Relaxed structures: Fd-3m Ge(100) on Pm-3m PbTiO3(100)

1 cell of Ge(100) on 1 of PbTiO3(100), with [01-1] along [010]; the film is strained by −1.8% and −1.8% in the plane and +1.8% along its normal. The learned potential PET-MAD placed the film on the substrate, for up to three pairs of terminations. DFT then relaxed up to 6 Å on each side of the interface, with the rest of the substrate held and the rest of the film rigid, and the same atoms of each slab alone.

The interface (Ge16H2O15Pb5Ti5), relaxed in r2SCAN+rVV10:
43
Lattice="3.9296 0 0 0 3.9296 0 0 0 56" pbc="T T F"
Pb 0.438 0.048 6.976
O 1.829 1.958 6.962
Ti 2.093 1.986 8.836
O 1.842 3.921 8.845
O 3.89 1.934 8.883
Pb 0.21 0.032 10.891
O 1.879 1.951 10.858
O 1.965 0 12.819
O 0 1.965 12.819
Ti 1.965 1.965 12.819
Pb 0 0 14.784
O 1.965 1.965 14.784
O 1.965 0 16.749
O 0 1.965 16.749
Ti 1.965 1.965 16.749
Pb 0 0 18.713
O 1.965 1.965 18.713
O 1.996 0.04 20.666
Ti 1.924 1.882 20.664
O 0.021 2.032 20.677
O 2.006 2.072 22.652
Pb 3.845 3.666 22.684
O 0.031 1.923 24.548
Ti 1.825 1.809 24.577
O 2.025 3.895 24.784
Ge 2.084 3.274 26.671
Ge 0.116 0.072 27.908
Ge 0.086 2.026 29.378
Ge 2.05 1.947 30.821
Ge 2.051 3.911 32.264
Ge 0.087 3.911 33.703
Ge 0.087 1.947 35.143
Ge 2.051 1.947 36.582
Ge 2.051 3.911 38.022
Ge 0.087 3.911 39.461
Ge 0.087 1.947 40.9
Ge 2.051 1.947 42.34
Ge 2.056 3.912 43.779
Ge 0.092 3.912 45.22
Ge 0.093 1.947 46.651
Ge 2.059 1.962 48.051
H 2.056 0.787 49.01
H 2.053 3.154 48.987

The strained slab of Fd-3m Ge(100) alone (Ge16H2), relaxed in r2SCAN+rVV10:
18
Lattice="3.9296 0 0 0 3.9296 0 0 0 35.84" pbc="T T F"
Ge 2.041 0.787 6.857
Ge 0.076 3.842 8.075
Ge 0.078 1.901 9.571
Ge 2.042 1.911 11.027
Ge 2.041 3.877 12.474
Ge 0.076 3.877 13.913
Ge 0.076 1.912 15.353
Ge 2.041 1.912 16.792
Ge 2.041 3.877 18.231
Ge 0.076 3.877 19.671
Ge 0.076 1.912 21.11
Ge 2.041 1.912 22.549
Ge 2.046 3.877 23.989
Ge 0.082 3.877 25.43
Ge 0.082 1.913 26.861
Ge 2.049 1.927 28.261
H 2.045 0.752 29.22
H 2.042 3.119 29.197

The interface (Ge16H2O15Pb5Ti5), relaxed in r2SCAN+rVV10:
43
Lattice="3.9296 0 0 0 3.9296 0 0 0 56" pbc="T T F"
O 2.028 0.051 7.084
O 0.057 2.022 7.08
Ti 1.885 1.895 7.224
Pb 3.807 3.829 8.916
O 2.018 2.011 9.049
O 2.021 0.035 11.049
O 0.043 2.012 11.047
Ti 1.895 1.903 11.069
Pb 0 0 12.99
O 1.965 1.965 12.99
O 1.965 0 14.954
O 0 1.965 14.954
Ti 1.965 1.965 14.954
Pb 0 0 16.919
O 1.965 1.965 16.919
O 1.965 0 18.884
O 0 1.965 18.884
Ti 1.965 1.965 18.884
Pb 0.037 3.794 20.845
O 1.949 2.024 20.853
O 1.948 0.042 22.809
Ti 1.988 1.863 22.807
O 3.919 2.027 22.824
O 1.959 2.125 24.793
Pb 0.02 3.649 24.793
Ge 1.965 1.303 26.566
Ge 0 2.186 27.823
Ge 3.926 0.215 29.298
Ge 1.961 0.188 30.74
Ge 1.961 2.153 32.182
Ge 3.926 2.153 33.621
Ge 3.926 0.189 35.061
Ge 1.961 0.189 36.5
Ge 1.961 2.153 37.94
Ge 3.926 2.153 39.379
Ge 3.926 0.189 40.818
Ge 1.961 0.189 42.258
Ge 1.966 2.153 43.697
Ge 0.002 2.154 45.138
Ge 0.002 0.189 46.569
Ge 1.969 0.204 47.969
H 1.962 1.396 48.905
H 1.965 2.958 48.928
